Relaxed structures: amorphous SiO2/HfO2 with an oxide layer of 75% C and 25% Sc

Each slab has the added oxide between SiO2 below and HfO2 above. Learned potentials melted, quenched and relaxed it. DFT then relaxed only its middle, for up to 12 steps.

A slab (C6Hf24O111Sc2Si24), relaxed in r2SCAN:
167
Lattice="10.5 0 0 0 10.5 0 0 0 30" pbc="T T F"
O 5.563 3.87 5.281
O 8.309 4.967 5.295
O 2.836 3.386 5.515
O 0.028 6.51 5.554
O 0.514 9.245 5.67
O 0.252 3.848 5.778
O 1.137 1.319 5.973
Si 7.028 4.199 5.983
Si 9.777 5.136 6.017
O 6.629 0.207 6.175
O 9.182 0.542 6.194
O 7.637 2.713 6.191
Si 4.324 3.213 6.157
O 4.456 1.588 6.286
Si 1.472 2.885 6.251
O 4.326 9.26 6.334
Si 0.607 7.782 6.385
Si 0.201 0.11 6.506
Si 5.103 0.162 6.727
Si 7.81 1.194 6.691
O 2.194 7.564 6.703
O 6.644 5.121 7.278
Si 3.623 8.075 7.273
O 4.559 6.758 7.487
O 4.365 4.037 7.579
O 9.522 5.233 7.604
O 10.154 7.907 7.708
O 1.792 2.909 7.843
Si 5.218 5.362 8.046
O 0.399 10.289 8.127
O 5.194 0.178 8.335
O 7.838 1.337 8.293
O 3.38 8.829 8.699
Si 10.381 8.952 8.94
Si 9.591 4.691 9.088
Si 6.425 0.964 9.214
O 10.134 3.148 9.159
Si 1.213 2.776 9.375
O 5.447 5.626 9.59
O 8.986 9.053 9.724
O 5.666 2.248 9.928
O 0.11 5.698 9.886
O 1.063 8.436 9.926
O 1.604 1.327 9.983
O 8.222 4.715 9.974
Si 2.691 8.399 10.081
O 3.246 6.884 10.429
O 7.025 0.09 10.452
O 1.655 3.83 10.579
Si 4.48 5.847 10.877
O 3.035 9.69 11.013
Si 8.233 9.67 11.008
Si 4.772 2.724 11.232
O 4.199 4.241 11.208
Si 0.742 5.023 11.235
Si 2.376 0.66 11.268
O 3.594 1.685 11.594
Si 8.427 4.928 11.57
O 8.356 6.568 11.818
O 7.379 8.546 11.906
O 9.9 4.436 12.009
O 9.331 10.284 11.988
O 5.242 6.52 12.079
O 1.432 6.037 12.254
O 7.191 4.228 12.358
O 1.315 0.481 12.475
O 5.774 2.531 12.548
C 7.63 7.403 12.521
C 7.044 2.903 12.669
O 0.483 8.454 12.943
O 7.926 2.195 13.041
Si 0.087 10.049 13.028
O 3.057 7.906 13.242
Si 1.583 7.301 13.295
O 7.194 7.173 13.636
Sc 4.902 7.674 13.649
O 10.162 10.455 14.507
O 1.393 6.67 14.779
O 4.787 5.882 14.991
O 5.378 9.045 14.974
O 2.981 0.931 15.065
C 5.433 4.912 15.085
O 6.027 3.936 15.191
C 3.183 1.688 15.901
O 7.766 0.331 16.161
Si 1.608 7.317 16.25
O 8.281 8.458 16.246
O 0.684 8.663 16.38
Hf 9.873 10.131 16.465
C 6.978 1.283 16.573
Hf 6.296 9.261 16.561
O 5.766 0.926 16.709
O 3.384 2.497 16.732
O 3.151 7.63 16.702
O 7.425 2.397 16.934
C 8.001 7.427 17.044
O 6.732 7.212 17.116
O 0.056 1.295 17.295
O 0.998 6.395 17.41
O 8.866 6.812 17.693
O 5.157 9.268 18.328
O 9.435 9.344 18.404
O 5.386 3.906 18.644
O 1.754 9.18 18.642
O 1.788 3.87 18.701
Hf 0.179 7.71 18.718
Hf 3.484 8.015 18.66
Hf 0.261 2.377 18.914
O 8.866 3.329 18.913
Hf 6.913 2.516 18.996
Hf 3.606 2.857 19.028
O 7.332 0.639 19.389
O 2.244 1.432 19.365
O 4.582 6.604 19.457
O 5.016 1.562 19.706
O 2.079 6.959 19.742
O 10.279 6.105 19.952
O 7.297 6.054 20.141
O 10.387 0.917 20.201
Sc 8.849 10 20.219
Hf 5.552 10.129 20.157
Hf 8.81 4.843 20.298
Hf 1.637 5.142 20.274
Hf 5.559 5.214 20.261
Hf 1.627 10.241 20.284
O 3.627 9.308 20.574
O 3.553 3.999 20.681
O 0.103 8.846 20.725
O 7.051 3.536 20.76
O 0.148 3.709 20.788
O 7.077 9.011 20.784
O 1.846 4.923 22.394
O 5.345 4.922 22.394
O 8.848 4.928 22.4
O 1.837 10.173 22.38
O 5.342 10.17 22.38
O 8.84 10.174 22.381
O 1.841 2.396 22.585
O 5.344 2.395 22.582
O 8.843 2.4 22.588
O 1.846 7.643 22.577
O 5.344 7.641 22.578
O 8.845 7.646 22.586
Hf 0.094 3.514 22.881
Hf 3.593 3.511 22.874
Hf 7.093 3.514 22.879
Hf 0.095 8.761 22.862
Hf 3.595 8.76 22.86
Hf 7.093 8.759 22.864
Hf 1.84 0.921 23.968
Hf 5.342 0.921 23.967
Hf 8.841 0.921 23.97
Hf 1.847 6.177 23.975
Hf 5.344 6.175 23.976
Hf 8.847 6.178 23.982
O 3.597 4.88 24.349
O 0.089 10.127 24.337
O 3.592 10.128 24.332
O 7.09 10.127 24.337
O 0.091 2.068 24.403
O 3.591 2.069 24.398
O 7.09 2.068 24.401
O 0.102 4.881 24.357
O 7.095 4.88 24.354
O 0.098 7.324 24.396
O 3.595 7.325 24.396
O 7.093 7.323 24.398

A slab (C6Hf24O111Sc2Si24), relaxed in r2SCAN:
167
Lattice="10.5 0 0 0 10.5 0 0 0 30" pbc="T T F"
O 8.124 0.929 5.285
O 7.974 6.078 5.429
O 9.106 3.44 5.486
O 7.489 8.835 5.502
O 5.513 0.102 5.598
O 0.269 1.223 5.557
Si 9.298 1.867 5.923
Si 7.098 10.354 5.947
O 2.879 0.58 6.097
O 4.642 2.486 6.19
Si 8.251 4.642 6.208
O 5.643 7.14 6.222
Si 7.268 7.373 6.183
O 6.774 4.021 6.407
O 4.247 4.987 6.444
O 1.047 9.253 6.362
Si 1.318 0.357 6.478
Si 4.408 0.924 6.482
O 2.831 7.26 6.541
Si 5.257 3.793 6.876
Si 4.265 6.544 6.865
Si 1.547 7.996 7.268
O 9.171 1.807 7.543
O 7.22 0.104 7.559
O 9.016 5.047 7.597
O 0.276 7.023 7.551
O 8.074 7.434 7.616
O 1.049 0.831 8.015
O 4.71 0.629 8.072
Si 9.333 6.546 8.171
O 5.75 8.758 8.375
O 5.366 3.629 8.489
O 4.401 6.579 8.487
Si 6.03 10.327 8.612
Si 10.263 1.562 8.696
O 2.059 8.61 8.676
O 2.837 3.448 9.049
O 0.21 3.012 9.251
Si 5.098 7.698 9.392
Si 4.326 3.581 9.678
O 9.389 6.596 9.789
O 9.608 0.658 9.862
Si 1.527 3.487 10.028
O 6.332 0.06 10.176
O 6.274 7.098 10.31
Si 2.442 8.675 10.251
O 4.045 8.43 10.366
O 1.444 5.006 10.516
O 4.546 4.873 10.633
O 4.687 2.337 10.666
O 2.203 10.18 10.842
O 1.675 7.516 11.038
O 9.676 8.842 11.096
O 1.754 2.401 11.244
Si 9.467 7.253 11.268
Si 9.512 10.435 11.309
Si 1.605 5.999 11.827
Si 6.53 10.353 11.779
Si 1.742 0.846 11.873
Si 6.552 7.296 11.883
O 8.089 0.215 12.041
Si 5.29 2.44 12.15
O 6.783 3.155 12.115
O 8.108 7.018 12.132
O 0.189 0.51 12.245
Si 4.459 5.242 12.199
O 10.478 6.447 12.286
O 6.21 8.842 12.291
O 3.193 6.171 12.41
O 5.578 0.911 12.601
O 5.737 6.129 12.688
O 8.693 3.861 12.848
O 4.383 3.662 12.908
O 1.421 4.753 13.001
C 7.617 3.312 13.144
O 2.605 1.148 13.181
Sc 2.249 3.047 13.683
Sc 10.114 4.897 13.89
O 7.252 2.901 14.293
O 0.368 3.074 14.521
O 4.92 5.519 15.326
O 8.378 5.039 15.36
C 5.453 6.539 15.478
O 2.864 3.51 15.621
O 5.978 7.561 15.639
O 0.367 5.498 15.771
Hf 7.663 3.453 16.365
Hf 0.899 3.608 16.353
O 8.34 1.44 16.61
O 1.27 1.458 16.726
O 5.803 3.103 16.796
Hf 9.261 5.99 16.943
O 1.917 7.742 17.061
O 8.74 7.878 17.139
Hf 3.955 3.45 17.293
C 8.452 0.637 17.545
C 2.072 0.969 17.538
O 9.637 3.611 17.457
O 4.378 9.267 17.552
O 3.31 1.405 17.707
O 7.537 5.128 17.837
O 9.538 0.048 17.901
O 4.102 5.266 18.1
C 5.258 8.807 18.128
O 7.377 0.238 18.244
O 1.813 3.863 18.16
C 2.199 7.517 18.15
O 1.777 0.059 18.396
O 10.473 5.786 18.587
O 6.128 8.302 18.731
Hf 8.478 8.775 18.834
O 2.504 7.292 19.265
Hf 0.125 3.631 19.436
O 10.357 8.591 19.549
O 3.896 3.006 19.594
O 6.884 3.113 19.662
O 9.318 2.029 19.774
Hf 7.157 5.068 19.792
Hf 3.445 4.9 19.882
O 8.257 7.076 19.877
Hf 0.101 0.409 19.973
Hf 3.269 1.102 20.024
O 1.355 2.084 20.025
Hf 7.152 1.282 20.167
O 5.249 0.424 20.297
Hf 10.23 6.705 20.267
O 9.055 4.782 20.582
O 1.472 4.982 20.61
O 5.298 5.187 20.616
O 8.607 10.209 20.574
O 1.883 10.207 20.739
O 0.002 0.993 22.262
O 3.501 1 22.259
O 7.001 1 22.261
O 0.005 6.243 22.266
O 3.502 6.252 22.264
O 7.001 6.253 22.266
O 0.002 8.967 22.447
O 0.004 3.717 22.456
O 3.502 3.725 22.459
O 7.005 3.726 22.454
O 3.503 8.974 22.461
O 7.001 8.974 22.459
Hf 1.752 4.839 22.749
Hf 5.254 4.843 22.744
Hf 8.756 4.841 22.748
Hf 1.751 10.087 22.74
Hf 5.252 10.091 22.746
Hf 8.753 10.089 22.742
Hf 0.002 2.25 23.847
Hf 3.501 2.252 23.845
Hf 7.002 2.256 23.843
Hf 0.002 7.504 23.846
Hf 3.502 7.502 23.85
Hf 7.002 7.506 23.851
O 1.751 0.957 24.212
O 5.249 0.962 24.216
O 8.751 0.96 24.214
O 1.755 6.21 24.22
O 5.25 6.212 24.218
O 8.752 6.212 24.219
O 1.75 3.399 24.277
O 5.255 3.403 24.269
O 8.752 3.402 24.274
O 1.747 8.652 24.272
O 5.253 8.654 24.278
O 8.756 8.654 24.27

A slab (C6Hf24O111Sc2Si24), relaxed in r2SCAN:
167
Lattice="10.5 0 0 0 10.5 0 0 0 30" pbc="T T F"
O 7.371 4.934 5.281
O 4.651 5.591 5.253
O 1.428 1.684 5.529
O 9.384 2.866 5.523
O 2.756 3.813 5.489
O 6.246 7.569 5.468
O 9.777 0.232 5.793
Si 6.162 5.963 5.771
O 4.251 1.66 5.955
Si 10.389 1.69 6.097
O 6.855 2.518 6.133
Si 8.045 3.649 6.11
Si 3.29 5.213 6.072
O 2.093 6.323 6.084
O 6.211 10.37 6.094
Si 2.782 2.344 6.177
O 8.3 8.687 6.241
O 0.492 8.458 6.431
Si 6.706 8.83 6.414
Si 5.757 1.38 6.569
Si 9.676 9.382 6.677
Si 1.117 7.121 7.123
O 6.214 5.723 7.376
O 8.59 4.231 7.55
O 3.717 4.89 7.602
O 10.267 6.33 7.609
O 10.495 1.789 7.729
O 2.528 2.356 7.796
O 6.161 8.542 7.911
O 5.701 1.542 8.181
O 9.468 9.701 8.247
O 0.676 4.146 8.413
Si 9.78 4.975 8.375
Si 5.046 5.304 8.408
O 2.06 7.514 8.394
Si 1.121 2.605 8.57
O 4.688 6.653 9.21
O 5.551 4.042 9.257
Si 5.489 8.06 9.276
Si 5.574 2.447 9.509
O 4.515 9.245 9.834
Si 9.837 9.569 9.791
O 9.333 5.199 9.941
O 0.894 9.172 9.945
Si 1.7 7.764 9.957
O 1.201 2.246 10.137
O 4.211 2.024 10.268
O 1.031 6.386 10.418
O 6.566 7.788 10.441
O 6.816 2.127 10.509
O 9.497 0.444 10.571
O 9.08 8.373 10.585
Si 10.369 5.575 11.166
O 2.759 7.992 11.153
Si 3.855 9.142 11.334
O 6.711 10.168 11.449
Si 1.133 2.705 11.7
O 3.303 0.076 11.812
Si 3.87 1.603 11.788
O 0.488 4.204 11.817
Si 6.475 8.614 11.824
Si 6.745 1.228 11.855
Si 9.529 0.591 12.194
Si 9.134 8.114 12.202
O 2.662 2.581 12.29
O 9.788 6.613 12.307
O 4.957 8.56 12.4
O 0.225 1.634 12.536
O 4.818 5.142 12.467
O 5.317 1.619 12.594
O 8.142 1.328 12.691
O 7.618 8.044 12.801
O 9.742 9.556 12.787
C 3.838 5.519 12.949
O 2.865 5.892 13.448
O 0.966 3.264 15.003
O 9.43 7.525 15.228
C 10.46 2.788 15.366
O 7.207 10.074 15.415
O 9.435 2.284 15.583
C 0.053 7.052 15.606
O 1.101 7.804 15.648
C 6.124 10.305 15.771
O 5.057 0.047 16.089
O 5.093 7.189 16.12
O 0.179 5.926 16.196
C 4.173 6.559 16.464
Sc 8.838 8.918 16.715
O 3.331 5.832 16.754
O 9.654 0.05 17.405
O 7.135 2.671 17.648
Hf 1.335 7.032 17.655
Hf 8.887 1.885 17.885
O 7.311 8.832 17.905
O 10.355 3.213 17.95
O 2.73 8.35 18.034
O 10.23 8.104 18.07
O 1.222 5.721 19.245
Sc 6.762 3.783 19.275
O 5.288 5.105 19.346
O 4.269 2.348 19.395
O 1.478 0.218 19.507
O 8.472 0.376 19.53
O 8.593 5.355 19.466
Hf 10.231 9.564 19.508
O 2.099 2.993 19.642
O 8.611 2.899 19.696
Hf 10.272 4.164 19.669
O 5.019 10.058 19.695
Hf 3.048 9.243 19.771
Hf 6.965 9.228 19.767
C 3.257 2.714 20.068
O 1.169 8.337 20.435
O 8.819 8.383 20.448
O 6.466 7.518 20.633
O 3.561 7.536 20.657
O 6.552 2.423 20.913
Hf 5.014 6.076 20.969
Hf 8.331 6.493 21.05
Hf 5.064 1.103 21.092
Hf 1.702 6.507 21.101
Hf 1.411 1.391 21.17
Hf 8.459 1.551 21.185
O 10.405 2.708 21.221
O 3.359 2.507 21.38
O 10.241 0.132 21.521
O 10.301 5.562 21.504
O 3.208 5.229 21.614
O 6.819 5.195 21.632
O 3.185 10.485 21.562
O 6.834 10.493 21.585
O 1.518 1.184 23.239
O 5.012 1.183 23.233
O 8.521 1.186 23.231
O 1.518 6.433 23.236
O 5.016 6.434 23.236
O 8.519 6.437 23.233
O 1.516 3.911 23.429
O 5.013 3.912 23.425
O 8.515 3.914 23.426
O 1.518 9.159 23.427
O 5.014 9.162 23.431
O 8.518 9.166 23.427
Hf 3.265 5.031 23.721
Hf 6.765 5.031 23.719
Hf 10.265 5.031 23.719
Hf 3.266 10.28 23.725
Hf 6.766 10.279 23.718
Hf 10.269 10.282 23.72
Hf 1.516 2.446 24.821
Hf 5.014 2.445 24.814
Hf 8.515 2.444 24.814
Hf 1.516 7.695 24.819
Hf 5.016 7.695 24.82
Hf 8.517 7.698 24.815
O 3.267 1.157 25.193
O 6.767 1.156 25.184
O 10.266 1.156 25.191
O 3.266 3.598 25.247
O 6.763 3.595 25.24
O 10.263 3.597 25.244
O 3.265 6.406 25.191
O 6.767 6.406 25.188
O 10.266 6.408 25.187
O 6.766 8.847 25.244
O 10.266 8.849 25.245
O 3.264 8.847 25.251

A slab (C6Hf24O111Sc2Si24), relaxed in r2SCAN:
167
Lattice="10.5 0 0 0 10.5 0 0 0 30" pbc="T T F"
O 0.847 8.879 5.149
O 0.932 1.259 5.364
O 0.265 6.257 5.476
O 2.784 7.264 5.491
Si 1.23 7.497 5.919
Si 0.783 10.255 6
O 1.045 3.868 6.069
O 8.918 4.305 6.138
O 5.348 8.243 6.101
O 4.71 5.647 6.229
Si 4.135 7.156 6.348
Si 10.377 4.962 6.382
Si 1.398 2.364 6.493
O 9.794 10.191 6.596
O 8.168 1.87 6.719
O 2.973 2.084 6.795
O 4.761 0.127 6.885
O 6.418 3.913 6.916
O 2.071 10.156 7.018
Si 7.937 3.423 7.093
O 7.31 9.97 7.101
Si 5.804 9.42 7.169
Si 8.584 0.428 7.343
Si 3.33 0.616 7.424
Si 5.347 4.935 7.544
O 1.03 7.616 7.548
O 0.608 2.029 7.874
O 10.328 5.417 7.945
O 3.703 7.353 7.907
O 4.253 4.157 8.454
O 5.888 6.121 8.566
O 8.192 3.64 8.666
Si 0.256 6.779 8.713
O 5.713 8.797 8.673
O 9.165 0.664 8.865
O 3.46 0.611 9.032
Si 4.938 7.411 8.963
Si 0.01 1.494 9.293
O 9.575 7.788 9.281
Si 4.019 3.652 9.981
O 2.62 2.833 10.123
O 1.036 6.266 10.052
O 1.136 0.689 10.172
O 10.137 2.787 10.179
Si 8.699 3.505 10.162
Si 2.672 1.214 10.299
O 5.15 2.538 10.412
O 4.293 7.44 10.426
Si 9.207 8.386 10.755
O 8.738 4.948 10.907
O 7.69 2.562 11.01
O 3.907 4.909 10.979
O 8.939 9.983 11.121
O 6.161 10.482 11.133
O 7.609 8.071 11.171
Si 5.242 1.292 11.492
O 3.646 0.847 11.588
Si 3.902 6.402 11.599
Si 0.86 6.556 11.658
O 10.409 7.882 11.735
Si 7.425 9.636 11.693
O 2.395 6.699 12.195
O 6.193 4.397 12.339
Si 7.103 3.072 12.434
Si 8.935 5.092 12.536
O 0.02 5.501 12.613
O 5.045 6.627 12.721
O 6.023 1.897 12.821
O 8.478 3.631 13.188
O 7.867 6.161 13.175
Si 6.26 5.708 13.313
O 7.492 9.787 13.328
O 1.029 0.351 13.493
C 2.001 0.474 14.105
O 1.664 3.351 14.262
C 7.383 9.299 14.552
O 2.979 0.603 14.713
O 5.908 5.328 14.807
O 6.428 8.533 14.873
C 2.384 3.66 15.105
O 8.223 9.659 15.444
O 3.073 6.804 15.637
O 0.027 6.225 15.707
O 3.144 3.97 15.938
C 2.404 7.736 15.877
O 8.813 2.243 15.959
O 1.731 8.65 16.085
C 9.537 6.569 16.185
Sc 4.892 5.469 16.434
C 9.976 2.108 16.489
O 10.47 0.923 16.686
O 8.522 6.908 16.65
O 0.095 3.147 16.921
O 5.582 7.218 17.087
Hf 6.997 8.783 17.074
O 5.962 4.121 17.342
O 5.865 10.277 17.326
Sc 7.721 3.136 17.448
O 8.698 9.411 18.346
O 8.629 4.596 18.547
Hf 10.237 0.263 18.644
O 3.877 5.446 18.582
O 1.083 5.196 18.675
O 8.972 1.983 18.753
O 6.448 2.078 18.767
O 3.962 2.049 18.907
O 3.945 8.997 18.919
Hf 5.076 0.319 19.074
Hf 0.026 3.626 19.096
Hf 4.96 7.172 19.059
O 1.031 1.783 19.23
O 6.605 8.326 19.152
Hf 5.256 3.792 19.276
O 1.129 9.619 19.302
O 6.202 5.72 19.683
Hf 2.338 5.485 20.216
Hf 8.053 9.011 20.306
O 6.597 0.136 20.435
Hf 7.763 1.883 20.39
Hf 2.601 2.115 20.411
Hf 7.986 5.284 20.367
Hf 2.515 8.805 20.401
O 1.423 7.18 20.546
O 9.238 0.198 20.72
O 6.684 3.585 20.721
O 1.366 3.751 20.711
O 3.627 0.254 20.81
O 9.231 3.637 20.846
O 3.872 3.775 20.814
O 3.95 7.156 20.83
O 8.779 7.162 20.758
O 2.711 1.944 22.492
O 7.958 1.942 22.489
O 2.706 5.436 22.495
O 7.956 5.436 22.496
O 2.71 8.935 22.496
O 7.958 8.933 22.494
O 5.235 1.937 22.684
O 10.484 1.938 22.689
O 5.233 5.436 22.692
O 10.482 5.437 22.698
O 5.234 8.936 22.689
O 10.484 8.935 22.692
Hf 4.122 0.187 22.978
Hf 9.372 0.187 22.976
Hf 4.118 3.686 22.977
Hf 9.369 3.687 22.982
Hf 4.119 7.184 22.979
Hf 9.369 7.186 22.985
Hf 1.456 1.938 24.076
Hf 6.706 1.938 24.073
Hf 1.455 5.435 24.081
Hf 6.704 5.435 24.079
Hf 1.455 8.935 24.08
Hf 6.704 8.935 24.077
O 2.749 0.189 24.448
O 7.998 0.189 24.443
O 2.746 7.186 24.449
O 0.309 0.188 24.503
O 5.559 0.189 24.502
O 0.306 3.685 24.508
O 2.747 3.686 24.451
O 5.556 3.685 24.502
O 7.998 3.686 24.453
O 0.306 7.189 24.512
O 5.556 7.187 24.505
O 7.996 7.187 24.455
